Relaxed crystal structures

VNi (P4/mmm), relaxed in PBE:
{"group": "P4/mmm", "cell": {"a": 2.524, "c": 3.737}, "sites": [["V", "1a", 0, 0, 0], ["Ni", "1d", 0.5, 0.5, 0.5]]}

NbV (Fd-3m), relaxed in PBE:
{"group": "Fd-3m", "origin": 1, "cell": {"a": 6.333}, "sites": [["V", "8a", 0, 0, 0], ["Nb", "8b", 0.5, 0.5, 0.5]]}

TiV (P4/nmm), relaxed in PBE:
{"group": "P4/nmm", "origin": 2, "cell": {"a": 2.99, "c": 34.534}, "sites": [["V", "2c", 0.25, 0.25, 0.0219], ["V", "2c", 0.25, 0.25, 0.935], ["V", "2c", 0.25, 0.25, 0.1088], ["V", "2c", 0.25, 0.25, 0.8472], ["V", "2c", 0.25, 0.25, 0.1938], ["Ti", "2c", 0.25, 0.25, 0.7565], ["Ti", "2c", 0.25, 0.25, 0.3006], ["Ti", "2c", 0.25, 0.25, 0.6427], ["Ti", "2c", 0.25, 0.25, 0.4144], ["Ti", "2c", 0.25, 0.25, 0.5285]]}

VCo (P4/mmm), relaxed in PBE:
{"group": "P4/mmm", "cell": {"a": 2.599, "c": 3.468}, "sites": [["V", "1a", 0, 0, 0], ["Co", "1d", 0.5, 0.5, 0.5]]}
